Relaxed structures: amorphous SiO2/HfO2 with an oxide layer of 75% Pm and 25% Ga

Each slab has the added oxide between SiO2 below and HfO2 above. Learned potentials melted, quenched and relaxed it. DFT then relaxed only its middle, for up to 12 steps.

A slab (Ga2Hf24O108Pm6Si24), relaxed in r2SCAN:
164
Lattice="10.5 0 0 0 10.5 0 0 0 29" pbc="T T F"
O 7.549 8.555 5.146
O 9.002 6.321 5.327
O 10.416 8.448 5.283
O 5.518 10.246 5.49
O 6.22 2.295 5.678
Si 8.935 7.883 5.687
O 3.552 1.296 5.787
O 8.865 1.651 5.871
O 2.024 6.709 5.94
O 2.268 9.375 5.899
O 0.997 1.225 6.016
O 8.237 4.099 6.137
O 0.493 4.634 6.086
Si 5.123 1.172 6.168
Si 1.264 8.144 6.186
Si 6.49 9.203 6.225
Si 2.34 0.419 6.422
Si 7.66 2.62 6.39
Si 9.44 5.14 6.356
Si 10.136 1.412 6.841
Si 1.809 5.321 6.806
O 3.163 4.462 7.108
O 5.609 8.139 7.08
O 8.773 8.165 7.296
O 7.305 10.165 7.273
O 9.89 0.076 7.719
O 0.75 8.021 7.736
O 5.156 1.197 7.806
O 9.471 5.821 7.833
O 10.246 2.674 7.869
O 2.434 0.303 8.031
O 7.465 2.416 7.994
Si 8.641 9.618 7.998
O 1.423 5.681 8.359
O 5.323 3.706 8.506
Si 4.047 4.688 8.5
O 4.529 6.225 8.512
Si 0.167 6.698 8.532
Si 5.025 7.752 8.556
Si 6.013 2.256 8.703
O 3.753 8.69 8.973
Si 2.955 10.077 9.382
Si 10.16 2.727 9.468
O 6.219 7.843 9.631
O 8.431 9.35 9.566
O 3.135 4.383 9.754
O 9.483 4.085 10.042
O 9.369 1.44 10.145
O 10.291 6.977 10.053
O 3.827 0.71 10.21
O 6.29 1.745 10.217
O 0.956 2.865 10.425
O 1.729 9.762 10.433
Si 7.357 8.572 10.501
Si 2.982 4.444 11.334
O 6.591 9.735 11.335
Si 10.497 4.092 11.405
O 8.128 7.526 11.448
Si 6.49 0.822 11.545
Si 3.738 1.51 11.636
Si 9.652 6.903 11.572
Si 9.429 1.402 11.759
O 3.751 3.101 11.825
O 1.46 4.769 11.864
O 3.735 5.706 11.998
Si 1.485 10.231 11.983
O 9.55 5.339 12.109
O 10.415 0.218 12.328
O 2.353 1.085 12.304
O 7.879 1.268 12.301
O 9.888 2.841 12.437
O 5.121 1.039 12.453
O 0.104 7.697 12.548
O 2.08 9.311 13.13
O 6.163 4.384 13.357
Ga 4.985 5.74 13.358
Pm 2.11 6.968 13.415
O 4.499 7.484 13.829
Pm 8.171 3.76 13.962
O 0.995 5.774 14.843
Pm 3.916 9.921 14.854
O 4.271 5.286 15.067
Pm 0.189 10.085 15.145
O 9.364 8.408 15.237
O 7.21 2.249 15.263
Pm 4.997 3.133 15.306
O 3.256 1.573 15.428
O 8.383 5.398 15.402
O 2.058 8.724 15.54
Hf 9.953 6.589 15.684
Ga 4.849 6.982 15.753
O 5.477 8.72 15.873
O 9.006 0.291 16.77
Pm 7.538 8.857 16.969
O 6.133 6.528 17.113
O 1.079 0.025 17.214
O 3.654 3.533 17.225
O 8.891 3.515 17.236
O 3.496 6.947 17.156
O 6.275 0.312 17.254
O 1.168 3.454 17.272
O 6.268 3.556 17.255
O 0.855 6.871 17.306
O 3.576 10.31 17.269
Hf 2.521 1.732 17.44
Hf 7.664 1.806 17.355
O 8.758 6.881 17.382
Hf 7.696 5.142 17.621
Hf 2.37 5.16 17.631
Hf 2.364 8.691 17.628
Hf 10.214 0.069 18.773
Hf 10.28 3.44 18.791
Hf 5.033 6.963 18.841
O 9.142 8.884 18.84
Hf 5.052 10.418 18.789
O 3.903 1.696 18.921
Hf 5.029 3.46 18.868
Hf 10.107 7.076 18.922
O 9.097 1.714 18.966
O 3.859 5.242 19.036
O 9.154 5.192 19.111
O 3.85 8.631 19.054
O 6.36 8.677 19.134
O 1.184 1.711 19.215
O 1.135 8.702 19.244
O 6.437 1.837 19.258
O 1.207 5.186 19.257
O 6.432 5.218 19.296
O 0.033 3.482 20.92
O 5.281 3.478 20.93
O 0.034 6.974 20.92
O 5.282 6.975 20.93
O 0.037 10.474 20.92
O 5.286 10.475 20.928
O 2.561 3.47 21.122
O 7.808 3.474 21.125
O 2.561 6.97 21.124
O 7.81 6.973 21.126
O 2.564 10.471 21.119
O 7.811 10.473 21.121
Hf 1.451 1.719 21.404
Hf 6.698 1.722 21.414
Hf 1.448 5.22 21.407
Hf 6.696 5.224 21.415
Hf 1.451 8.719 21.405
Hf 6.699 8.724 21.413
Hf 4.032 3.469 22.514
Hf 9.286 3.473 22.508
Hf 4.033 6.969 22.514
Hf 9.287 6.971 22.509
Hf 4.033 10.469 22.511
Hf 9.287 10.472 22.506
O 0.081 1.725 22.874
O 2.887 1.718 22.935
O 5.329 1.723 22.885
O 8.142 1.722 22.935
O 0.079 5.225 22.881
O 2.886 5.218 22.937
O 5.327 5.224 22.888
O 8.139 5.223 22.938
O 0.081 8.722 22.876
O 2.887 8.721 22.936
O 5.329 8.722 22.885
O 8.141 8.724 22.936

A slab (Ga2Hf24O108Pm6Si24), relaxed in r2SCAN:
164
Lattice="10.5 0 0 0 10.5 0 0 0 29" pbc="T T F"
O 5.884 4.93 5.218
O 6.747 2.186 5.305
O 7.482 9.965 5.371
O 4.007 6.961 5.503
O 6.456 7.503 5.516
O 4.28 2.982 5.667
O 2.08 8.963 5.711
O 2.395 1.121 5.787
O 1.597 6.34 5.84
Si 5.82 3.424 5.874
O 1.711 3.65 5.871
Si 5.43 6.338 5.946
Si 7.099 0.85 6.171
Si 2.645 7.499 6.192
O 8.898 7.745 6.229
Si 7.484 8.54 6.182
Si 2.865 2.581 6.307
O 9.919 5.189 6.29
Si 1.023 4.974 6.482
Si 1.762 10.338 6.541
O 0.201 0.15 6.871
O 5.765 0.5 7.071
Si 9.241 6.435 7.119
O 8.332 1.097 7.191
O 6.34 3.605 7.415
O 5.428 6.012 7.561
O 7.07 8.876 7.731
O 7.943 5.783 7.811
O 2.886 7.628 7.797
O 3.097 2.569 7.907
Si 9.657 0.679 8.001
O 2.472 10.2 7.985
O 1.308 4.886 8.084
Si 6.574 5.019 8.198
O 10.321 6.966 8.241
Si 6.027 9.979 8.321
Si 3.154 8.936 8.719
O 10.076 2.051 8.796
O 4.735 9.194 8.849
O 9.331 9.993 9.026
Si 0.42 5.706 9.16
Si 3.055 3.149 9.419
O 3.514 4.728 9.449
O 6.65 0.411 9.455
O 9.953 4.543 9.784
O 6.64 4.814 9.803
O 1.598 2.976 10.06
Si 10.467 2.976 10.053
O 2.611 8.923 10.236
O 1.429 6.186 10.325
Si 8.934 9.392 10.472
O 7.897 8.185 10.603
O 4 2.589 10.679
Si 2.891 5.577 10.677
Si 6.933 0.924 10.945
O 7.196 2.519 10.992
O 10.385 8.916 11.033
O 3.846 6.808 11.084
Si 6.913 4.078 11.23
O 8.264 0.111 11.417
O 10.019 2.352 11.428
Si 3.115 8.172 11.573
O 5.567 0.646 11.748
O 2.871 4.591 11.978
Si 4.09 3.497 12.065
O 5.521 4.311 12.084
O 7.957 4.808 12.242
O 4.318 8.923 12.35
O 1.844 7.884 12.525
Si 0.258 8.312 12.493
Pm 7.517 7.215 12.55
Si 4.49 10.493 12.742
O 9.728 7.154 12.943
O 3.017 0.647 13.009
Pm 0.723 1.535 13.08
O 0.098 9.624 13.437
O 4.06 2.952 13.565
O 0.203 3.78 13.751
O 7.337 8.859 14.059
O 5.168 0.16 14.189
Hf 8.903 4.45 14.156
Hf 9.01 9.64 14.777
O 9.919 1.027 14.875
O 7.764 3.025 14.88
O 7.518 5.922 14.907
Hf 3.738 1.43 15.033
Pm 5.596 4.438 15.021
O 3.744 5.432 15.161
O 1.871 2.266 15.344
Pm 1.731 4.703 15.25
O 9.597 8.131 15.817
O 5.315 2.299 15.884
O 9.842 5.199 15.862
Pm 5.569 9.198 15.905
O 3.42 10.363 16.18
Ga 0.387 1.579 16.317
O 7.944 10.481 16.317
Hf 7.278 2.061 16.624
Hf 8.588 6.804 16.764
O 9.489 2.57 17.157
O 4.112 8.025 17.155
O 6.891 7.844 17.293
O 1.028 0.313 17.49
O 6.75 3.791 17.483
O 1.435 4.042 17.502
Ga 10.081 4.254 17.537
O 6.078 0.454 17.706
O 1.421 7.573 17.704
Hf 2.565 9.212 17.662
Hf 7.799 9.646 18.315
O 9.502 5.756 18.352
O 9.162 8.198 18.459
O 4.092 5.111 18.854
O 8.933 0.579 18.985
O 4.028 2.499 19.135
Pm 5.149 7.361 19.102
Hf 2.46 3.973 19.23
Hf 0.29 7.267 19.248
O 3.734 9.726 19.175
Hf 5.743 3.963 19.268
Hf 0.308 0.57 19.397
Hf 5.025 0.747 19.43
O 1.329 2.26 19.805
O 6.569 5.679 19.819
O 1.101 9.227 19.753
O 6.49 9.34 19.789
O 6.527 2.169 19.869
O 1.455 5.649 19.858
O 0.057 0.483 21.478
O 5.308 0.481 21.48
O 0.053 3.971 21.489
O 5.304 3.97 21.483
O 0.055 7.469 21.478
O 5.306 7.471 21.476
O 2.581 0.474 21.669
O 7.831 0.477 21.677
O 2.578 3.97 21.683
O 7.829 3.974 21.686
O 2.577 7.467 21.667
O 7.828 7.475 21.674
Hf 1.461 2.221 21.968
Hf 6.713 2.225 21.97
Hf 1.461 5.718 21.968
Hf 6.713 5.723 21.965
Hf 1.466 9.221 21.956
Hf 6.716 9.225 21.964
Hf 4.047 0.47 23.06
Hf 9.301 0.475 23.063
Hf 4.049 3.968 23.065
Hf 9.297 3.973 23.072
Hf 4.046 7.468 23.055
Hf 9.297 7.474 23.061
O 0.089 2.22 23.442
O 5.337 2.223 23.44
O 0.088 5.725 23.439
O 5.337 5.722 23.432
O 0.089 9.225 23.423
O 5.337 9.222 23.427
O 2.898 2.216 23.494
O 8.149 2.223 23.499
O 2.899 5.723 23.491
O 8.148 5.729 23.493
O 2.898 9.219 23.481
O 8.15 9.224 23.492

A slab (Ga2Hf24O108Pm6Si24), relaxed in r2SCAN:
164
Lattice="10.5 0 0 0 10.5 0 0 0 29" pbc="T T F"
O 0.84 8.941 5.099
O 9.098 7.178 5.341
O 5.346 7.885 5.418
O 3.725 9.862 5.362
O 8.989 4.465 5.604
O 6.382 10.398 5.553
O 1.665 0.791 5.666
O 8.192 1.866 5.758
O 2.261 3.598 5.83
O 4.191 5.452 5.794
O 6.791 5.821 5.819
Si 2.143 9.735 5.803
Si 9.937 8.491 5.878
Si 5.168 9.394 5.986
O 8.937 9.77 5.968
Si 8.383 5.905 6.088
Si 5.375 6.476 6.216
Si 7.77 0.373 6.267
Si 1.586 2.216 6.428
Si 9.028 3.075 6.455
O 0.037 2.566 6.634
Si 2.922 4.879 6.622
O 1.899 6.135 6.861
O 2.336 8.826 7.164
O 10.449 7.977 7.332
Si 1.474 7.513 7.641
O 5.347 9.317 7.614
O 8.534 5.994 7.713
O 2.355 1.893 7.814
O 5.153 6.781 7.814
O 7.542 0.557 7.862
O 8.458 3.424 7.953
O 3.437 4.273 8.053
Si 5.214 8.133 8.729
Si 8.52 4.809 8.823
Si 2.932 2.97 8.868
O 1.862 7.212 9.155
Si 7.832 0.313 9.397
O 4.102 2.325 9.718
O 9.888 4.832 9.666
O 7.192 5.032 9.685
O 6.466 7.682 9.709
O 4.115 8.688 9.744
O 1.66 3.486 9.763
O 9.114 10.117 9.922
O 6.835 0.892 10.439
Si 0.636 4.405 10.593
Si 6.472 6.233 10.579
O 0.075 8.171 10.638
Si 1.434 7.33 10.71
O 5.038 5.769 11.09
O 3.603 0.266 11.213
O 1.329 5.76 11.179
Si 3.975 1.842 11.262
Si 3.835 9.132 11.288
Si 9.937 9.506 11.297
O 2.481 8.208 11.622
O 0.037 3.543 11.849
O 7.55 6.405 11.792
O 0.391 0.118 11.876
O 5.392 2.341 11.939
Si 6.779 1.498 12.029
O 8.037 2.531 12.059
O 2.932 2.693 12.109
O 4.9 8.861 12.419
O 8.885 8.929 12.384
Si 9.238 3.287 12.822
Pm 4.222 4.755 12.97
O 6.657 0.418 13.144
Si 7.581 5.863 13.318
Pm 1.548 1.377 13.444
O 8.825 4.735 13.426
O 0.191 7.176 13.427
Si 9.384 8.067 13.69
O 6.222 5.273 13.843
O 2.718 6.03 13.896
O 3.032 10.311 13.94
O 9.891 2.426 14.01
O 8.142 7.114 14.223
Hf 5.079 9.938 14.215
Pm 2.283 8.187 14.393
O 2.454 3.308 14.717
Pm 0.828 5.237 14.704
O 9.745 9.128 14.857
O 4.419 8.262 15.166
O 4.844 1.117 15.481
O 6.621 9.552 15.522
O 0.85 0.952 15.902
Ga 9.851 2.091 15.863
Ga 8.414 9.754 15.856
Hf 3.791 2.672 16.058
O 1.044 7.179 16.117
O 4.94 4.241 16.166
O 8.483 1.003 16.319
O 10.455 3.772 16.41
Pm 5.97 7.522 16.689
Pm 6.289 0.57 17.491
O 7.931 8.94 17.512
O 2.384 2.383 17.697
O 7.37 5.678 17.654
O 2.432 9.35 17.692
Hf 1.198 0.514 17.824
O 4.879 2.336 17.826
O 7.39 2.74 17.83
Hf 5.911 4.227 17.962
Hf 1.114 7.683 17.993
O 1.786 5.624 18.059
Hf 0.842 3.81 18.229
O 4.754 6.135 18.173
O 5.165 9.025 18.157
O 10.476 9.53 18.385
O 10.358 1.903 18.541
O 9.902 7.184 18.968
Hf 8.567 2.469 19.344
O 9.764 4.267 19.29
Hf 8.417 5.836 19.328
Hf 8.719 9.08 19.294
Hf 3.668 2.239 19.45
Hf 3.343 5.644 19.398
Hf 3.697 9.447 19.354
O 7.862 0.495 19.631
O 4.639 4.048 19.6
O 2.226 0.577 19.744
O 4.801 0.597 19.657
O 2.488 7.59 19.736
O 2.138 3.881 19.901
O 7.316 4.122 19.924
O 7.463 7.566 19.912
O 3.395 2.292 21.522
O 8.643 2.303 21.513
O 3.397 5.798 21.52
O 8.647 5.789 21.513
O 3.393 9.294 21.521
O 8.641 9.291 21.513
O 0.869 2.296 21.708
O 6.117 2.296 21.708
O 0.872 5.797 21.713
O 6.12 5.795 21.706
O 0.867 9.296 21.707
O 6.116 9.296 21.709
Hf 1.986 0.545 22.004
Hf 7.233 0.546 21.996
Hf 1.989 4.045 22.004
Hf 7.24 4.045 21.999
Hf 1.988 7.547 22.006
Hf 7.236 7.546 21.995
Hf 4.655 2.294 23.104
Hf 9.902 2.295 23.097
Hf 4.657 5.794 23.102
Hf 9.901 5.793 23.099
Hf 4.651 9.294 23.104
Hf 9.9 9.294 23.096
O 0.55 0.545 23.526
O 3.36 0.544 23.475
O 5.803 0.545 23.528
O 8.61 0.547 23.462
O 0.554 4.043 23.527
O 3.366 4.047 23.474
O 5.807 4.044 23.526
O 8.613 4.047 23.474
O 0.552 7.546 23.529
O 3.363 7.547 23.477
O 5.805 7.544 23.525
O 8.611 7.543 23.465

A slab (Ga2Hf24O108Pm6Si24), relaxed in r2SCAN:
164
Lattice="10.5 0 0 0 10.5 0 0 0 29" pbc="T T F"
O 9.739 0.756 5.109
O 1.187 9.284 5.239
O 9.006 8.667 5.437
O 8.738 3.546 5.536
O 8.251 6.157 5.52
Si 10.173 9.781 5.695
O 3.973 8.956 5.838
O 2.245 6.961 5.896
O 6.047 0.08 5.954
Si 9.345 2.083 6.019
O 5.645 2.652 6.045
O 3.972 4.904 6.045
O 6.487 8.022 6.107
Si 2.411 8.58 6.11
Si 8.047 7.609 6.234
Si 8.325 4.835 6.457
Si 5.438 9.182 6.513
O 3.032 2.526 6.563
O 0.265 2.458 6.686
Si 4.377 3.445 6.677
Si 6.451 1.424 6.757
Si 2.793 5.747 6.824
O 8.058 1.578 6.88
Si 1.647 2.975 7.318
O 1.712 4.614 7.296
O 6.914 4.845 7.304
O 10.213 9.863 7.316
O 9.506 5.06 7.57
O 2.159 9.079 7.646
O 8.411 7.379 7.843
O 3.34 6.514 8.136
O 4.755 3.789 8.237
O 0.404 7.352 8.239
O 5.422 9.258 8.156
O 5.941 1.275 8.29
Si 0.667 8.96 8.26
Si 9.608 6.411 8.468
O 1.731 2.239 8.747
Si 6.05 4.673 8.685
Si 5.818 10.426 9.225
O 9.808 3.354 9.448
O 5.485 5.971 9.454
Si 3.912 6.354 9.603
O 7.187 4.069 9.73
O 0.608 9.321 9.821
Si 0.616 2.539 9.947
O 9.281 5.846 9.971
O 7.089 9.859 10.073
Si 8.736 4.289 10.231
O 3.058 5.122 10.188
O 4.717 0.332 10.321
O 3.704 7.647 10.53
O 10.43 1.216 10.552
O 2.268 0.511 11.045
Si 0.773 10.416 10.999
O 1.344 3.413 11.105
Si 2.284 4.656 11.496
Si 7.223 9.081 11.525
Si 3.764 0.401 11.619
O 5.964 8.062 11.749
O 8.756 3.903 11.796
O 8.555 8.261 11.766
Si 4.37 8.027 11.974
O 1.463 5.874 12.262
O 3.862 9.497 12.425
O 0.348 9.82 12.413
O 4.048 1.668 12.572
O 3.377 4.234 12.632
O 7.014 10.273 12.645
Pm 10.275 7.524 12.918
O 3.956 6.991 13.123
Pm 5.838 3.201 13.352
Si 9.353 3.797 13.357
O 10.425 2.63 13.557
O 9.492 5.426 13.774
Ga 2.619 5.738 13.804
O 6.021 5.337 14.046
Hf 2.751 2.546 14.067
O 8.007 3.553 14.273
Si 6.917 10.35 14.265
Pm 0.008 0.374 14.462
O 6.497 1.349 14.628
Ga 7.743 5.422 14.66
O 1.96 4.263 14.777
O 0.517 8.506 14.837
O 2.038 0.964 14.858
O 8.375 9.938 14.941
O 5.984 9.269 15.045
O 4.372 2.919 15.091
Pm 5.043 7.157 15.268
O 2.688 6.707 15.374
O 7.601 6.979 15.551
Hf 1.704 8.25 16.449
Hf 7.606 8.738 16.521
Pm 5.835 1.975 16.807
Pm 2.62 4.717 16.911
O 4.872 5.528 16.87
O 3.566 8.775 16.925
O 7.329 3.539 17.404
O 0.891 9.88 17.404
O 7.358 0.117 17.477
O 0.874 3.508 17.53
O 5.998 7.947 17.74
O 1.573 6.789 17.822
O 8.963 8.259 17.79
O 4.12 3.169 18.047
O 4.517 0.498 18.45
Hf 5.52 6.012 18.581
Hf 4.419 9.008 18.702
O 7.562 5.955 18.935
O 9.827 1.452 19.2
Hf 0.812 10.452 19.22
Hf 7.795 0.382 19.349
Hf 0.666 3.124 19.346
Hf 7.657 3.807 19.259
O 3.923 6.995 19.26
O 6.555 1.94 19.444
Hf 8.63 7.522 19.549
O 2.129 1.573 19.563
Hf 4.162 2.066 19.561
Hf 1.781 6.747 19.766
O 10.303 6.727 19.759
O 2.444 9.203 19.819
O 2.194 4.711 19.851
O 6.344 9.55 19.927
O 9.539 4.142 19.972
O 5.86 4.449 19.963
O 9.502 9.547 19.988
O 0.834 2.934 21.6
O 4.359 2.935 21.602
O 7.847 2.932 21.606
O 0.849 8.185 21.598
O 4.369 8.187 21.596
O 7.859 8.184 21.601
O 0.85 0.212 21.791
O 4.354 0.214 21.789
O 7.853 0.214 21.798
O 0.851 5.46 21.798
O 4.357 5.461 21.799
O 7.853 5.463 21.804
Hf 6.104 4.348 22.092
Hf 9.598 4.348 22.089
Hf 2.601 4.354 22.083
Hf 2.603 9.603 22.076
Hf 6.105 9.599 22.079
Hf 9.6 9.598 22.082
Hf 0.846 1.686 23.183
Hf 4.351 1.684 23.184
Hf 7.849 1.685 23.191
Hf 0.855 6.937 23.184
Hf 4.359 6.939 23.183
Hf 7.857 6.939 23.19
O 2.61 8.237 23.547
O 2.6 0.544 23.601
O 6.096 0.539 23.607
O 9.601 0.539 23.609
O 2.593 2.984 23.55
O 6.098 2.982 23.568
O 9.592 2.982 23.567
O 2.606 5.798 23.607
O 6.104 5.794 23.615
O 9.608 5.792 23.613
O 6.109 8.236 23.559
O 9.605 8.235 23.561

A slab (Ga2Hf24O108Pm6Si24), relaxed in r2SCAN:
164
Lattice="10.5 0 0 0 10.5 0 0 0 29" pbc="T T F"
O 0.157 7.94 5.232
O 8.508 2.124 5.264
O 2.84 7.321 5.314
O 8 7.351 5.275
O 0.565 1.267 5.419
O 2.162 9.77 5.428
O 5.884 2.443 5.504
O 5.411 6.386 5.479
O 3.276 1.653 5.635
O 7.429 4.682 5.632
O 9.048 9.944 5.63
Si 1.643 8.293 5.811
Si 9.534 1 5.897
Si 7.337 3.072 5.938
Si 9.2 8.319 5.881
Si 1.981 0.748 6.044
Si 6.974 6.236 5.951
Si 3.934 6.487 6.173
O 3.195 5.057 6.399
Si 4.66 1.943 6.453
O 4.979 0.571 7.269
O 1.437 8.235 7.408
O 9.583 1.3 7.5
O 7.467 2.858 7.546
O 4.41 3.12 7.543
O 9.196 7.953 7.484
O 7.012 6.582 7.552
O 4.149 7.168 7.615
O 1.915 0.639 7.689
Si 3.121 4.091 7.686
O 1.792 3.168 7.818
O 7.395 0.229 8.116
Si 8.22 1.629 8.304
Si 5.835 0.018 8.522
Si 8.152 7.243 8.512
O 5.57 8.949 8.691
Si 1.863 1.843 8.781
Si 4.498 7.818 8.977
Si 1.504 8.142 9.002
O 3.289 4.943 9.063
O 8.976 5.953 9.128
O 1.008 6.657 9.395
O 3.075 8.381 9.546
O 3.246 1.952 9.614
O 0.715 1.631 9.848
O 7.728 8.078 9.817
O 0.629 9.204 9.761
O 8.43 1.949 9.884
O 5.335 0.602 9.989
O 4.951 6.72 10.086
Si 10.213 6.118 10.19
Si 3.8 5.549 10.472
Ga 0.992 0.092 10.818
Si 3.958 1.079 10.763
O 0.008 4.669 10.8
O 2.864 10.441 11.248
O 4.509 4.305 11.3
O 9.683 7.152 11.33
Si 8.945 1.416 11.374
Si 8.104 7.595 11.371
O 2.858 6.273 11.506
O 9.958 0.253 11.745
Pm 7.032 4.173 11.826
O 7.225 6.327 11.804
O 1.887 3.224 11.909
O 7.515 1.04 12.092
O 4.24 1.992 12.082
O 9.486 2.786 12.147
Si 0.359 3.838 12.149
Pm 3.688 8.357 12.114
O 7.869 8.883 12.296
Si 3.458 3.426 12.359
O 5.449 9.77 12.881
Si 7.039 10.127 12.913
O 0.244 4.578 13.524
O 2.257 7.896 13.624
O 3.563 4.077 13.79
O 6.98 3.885 13.857
O 7.425 0.01 14.426
O 1.658 10.362 14.396
Pm 1.677 5.809 14.842
Pm 8.576 2.098 14.869
Si 1.968 8.865 14.931
Pm 5.225 4.202 15.435
Pm 5.277 0.083 15.522
Ga 1.907 1.265 15.538
O 0.282 2.12 15.645
O 0.788 7.975 15.626
O 3.674 1.878 15.701
O 3.748 6.131 15.677
O 3.439 8.959 15.696
O 6.649 2.18 15.865
O 1.258 5.732 17.06
Hf 3.906 7.404 17.218
O 8.806 0.957 17.325
O 5.751 6.098 17.267
O 5.603 8.729 17.272
O 1.93 0.691 17.354
O 8.842 3.41 17.445
O 8.856 6.174 17.404
O 8.887 8.674 17.501
O 5.337 0.881 17.614
O 1.911 3.241 17.611
O 5.248 3.454 17.596
Hf 0.128 7.398 17.686
Hf 0.07 2.151 17.768
O 2.039 8.242 17.829
Hf 7.124 2.127 17.892
Hf 7.268 7.364 17.891
Hf 3.595 2.101 17.963
O 3.586 5.938 18.705
Hf 1.818 4.834 18.892
Hf 8.917 4.833 18.984
Hf 5.368 4.893 19.03
Hf 1.937 9.875 19.015
Hf 8.926 10.069 18.97
O 0.16 0.678 19.146
Hf 5.39 9.959 19.081
O 7.179 0.669 19.293
O 0.143 6.008 19.271
O 3.574 0.668 19.351
O 0.085 3.457 19.406
O 7.118 3.477 19.437
O 7.171 5.99 19.361
O 0.116 8.692 19.425
O 3.837 8.657 19.437
O 3.646 3.496 19.511
O 7.118 8.662 19.467
O 1.903 4.594 21.133
O 5.401 4.6 21.13
O 8.902 4.595 21.128
O 1.904 9.842 21.132
O 5.402 9.849 21.128
O 8.899 9.845 21.129
O 1.901 2.065 21.324
O 5.401 2.072 21.323
O 8.902 2.068 21.324
O 1.901 7.315 21.326
O 5.401 7.322 21.329
O 8.902 7.317 21.319
Hf 0.153 3.182 21.614
Hf 3.651 3.185 21.614
Hf 7.152 3.186 21.611
Hf 0.152 8.431 21.611
Hf 3.65 8.434 21.616
Hf 7.152 8.436 21.612
Hf 1.901 0.595 22.716
Hf 5.401 0.599 22.712
Hf 8.9 0.597 22.714
Hf 1.901 5.845 22.717
Hf 5.401 5.849 22.717
Hf 8.901 5.848 22.711
O 0.151 1.743 23.143
O 3.651 1.745 23.14
O 7.15 1.746 23.137
O 0.151 4.552 23.085
O 3.652 4.553 23.089
O 7.152 4.554 23.085
O 0.148 6.994 23.14
O 3.649 6.995 23.144
O 7.154 6.996 23.139
O 0.15 9.801 23.083
O 3.652 9.803 23.089
O 7.151 9.804 23.087

A slab (Ga2Hf24O108Pm6Si24), relaxed in r2SCAN:
164
Lattice="10.5 0 0 0 10.5 0 0 0 30" pbc="T T F"
O 2.934 7.616 5.496
O 2.021 5.082 5.649
O 2.283 10.496 5.864
O 10.009 3.853 6.014
O 4.697 5.555 6.054
Si 3.159 6.142 6.179
O 1.854 2.555 6.269
O 7.084 4.106 6.27
Si 1.091 3.98 6.447
Si 2.674 8.983 6.377
O 6.705 0.15 6.628
Si 2.622 1.268 6.847
O 4.266 1.364 6.835
O 9.384 10.019 6.824
Si 8.585 3.684 6.861
Si 6.032 5.204 6.944
O 4.204 9.258 6.955
Si 5.177 0.056 7.234
O 8.49 2.088 7.205
O 6.965 6.523 7.197
O 1.292 8.655 7.209
Si 8.154 0.487 7.355
O 9.471 7.399 7.427
Si 10.236 8.835 7.62
O 2.877 6.383 7.767
O 1.141 4.42 8.014
O 8.774 4.814 8.041
Si 8.352 6.4 8.06
O 2.164 1.002 8.407
O 5.543 4.683 8.417
Si 2.068 5.465 8.83
O 5.476 10.496 8.797
O 8.065 0.122 8.933
O 10.206 9.215 9.201
O 7.975 6.834 9.548
O 3.204 4.757 9.697
O 1.095 6.384 9.733
Si 4.82 4.938 9.843
Si 2.279 0.857 10.027
Si 9.064 9.986 10.072
Si 5.276 0.051 10.38
O 5.256 6.404 10.391
O 3.802 0.71 10.583
O 1.509 2.156 10.613
O 1.66 9.931 10.559
O 5.151 3.732 10.864
O 5.566 9.041 10.893
O 3.346 7.893 11.038
O 9.536 0.683 11.057
Si 8.332 7.204 11.059
O 8.555 8.818 11.102
O 6.253 0.966 11.287
Si 0.644 6.173 11.267
Si 4.905 7.642 11.381
O 9.567 6.253 11.487
Si 2.173 8.801 11.596
O 1.129 4.683 11.686
Si 1.455 3.091 11.975
O 1.069 7.611 12.022
O 7.228 6.782 12.122
Si 4.418 3.689 12.342
O 2.996 2.852 12.477
O 3.992 5.24 12.538
Si 9.456 1.287 12.576
Si 6.468 1.529 12.798
O 8.025 2.038 12.829
O 0.131 2.452 12.759
O 5.14 7.647 13.038
O 2.42 9.538 13.006
O 5.569 2.844 13.156
Si 6.551 6.938 13.608
O 9.572 0.167 13.711
O 6.052 0.454 13.949
Ga 3.044 5.42 14.075
Pm 0.435 8.975 14.098
O 1.553 4.256 14.339
O 6.496 5.579 14.42
O 7.441 7.984 14.505
Pm 3.983 9.967 14.699
O 4.087 4.092 14.893
O 2.75 6.974 14.962
O 10.42 6.998 14.97
Pm 9.938 3.677 15.393
Ga 8.68 7.172 15.647
O 0.86 2.038 15.809
O 1.794 9.477 15.832
Pm 6.209 3.831 15.886
O 3.412 1.38 16.025
O 8.12 2.29 15.993
Hf 2.582 3.341 15.965
Pm 7.312 10.47 15.987
O 8.78 5.498 16.368
Hf 1.379 6.692 16.416
O 8.973 8.802 16.479
O 5.064 9.235 16.483
O 1.364 4.819 16.806
Hf 1.64 0.612 16.945
O 4.158 3.972 17.337
O 5.89 1.655 17.412
O 7.181 4.334 17.942
O 0.057 7.014 18.036
O 2.701 7.101 18.003
O 2.153 2.587 18.061
O 0.2 0.061 18.236
O 9.952 3.544 18.227
Hf 4.119 8.715 18.186
O 8.018 10.489 18.158
O 3.107 10.495 18.326
Hf 4.243 1.908 18.404
O 5.3 6.917 18.427
Pm 8.044 2.212 18.484
Hf 8.871 5.316 18.456
Hf 9.196 8.914 18.529
O 8.034 7.184 18.678
Hf 4.308 5.242 18.835
O 5.628 9.328 19.352
O 5.118 3.538 19.529
Hf 1 3.443 19.63
Hf 1.383 6.989 19.725
O 2.619 5.057 19.921
Hf 6.521 7.565 19.937
O 0.346 8.684 19.923
O 0.003 5.31 20.126
Hf 0.807 0.19 20.172
O 3.201 8.205 20.22
O 4.718 1.204 20.259
O 2.108 1.759 20.328
O 9.981 1.776 20.325
O 7.965 4.517 20.369
O 7.97 9.1 20.396
O 5.227 5.744 20.935
Hf 6.117 10.444 21.047
O 7.16 1.931 21.065
Hf 6.215 3.777 21.161
O 7.644 6.873 21.549
O 5.63 8.423 21.726
O 2.103 10.231 21.725
O 1.738 3.587 21.85
O 10.113 10.206 21.848
O 1.956 6.847 21.865
Hf 3.314 1.595 21.987
Hf 8.92 1.452 22.139
O 4.362 3.413 22.139
Hf 8.953 5.275 22.104
O 9.999 7.065 22.102
Hf 3.257 5.208 22.164
Hf 3.545 8.631 22.173
O 9.608 3.371 22.343
O 4.541 0.055 22.411
Hf 8.616 8.574 22.51
O 7.613 10.368 22.507
O 7.044 4.787 22.884
Hf 6.17 6.651 22.963
O 4.175 6.798 23.225
Hf 0.921 10.304 23.437
Hf 0.745 3.419 23.544
O 2.133 1.636 23.65
Hf 0.859 6.957 23.563
O 10.129 1.454 23.831
O 2.214 8.683 23.803
O 2.126 5.062 23.873
O 10.149 5.245 23.884
O 7.446 7.778 23.915
O 10.187 8.715 23.988
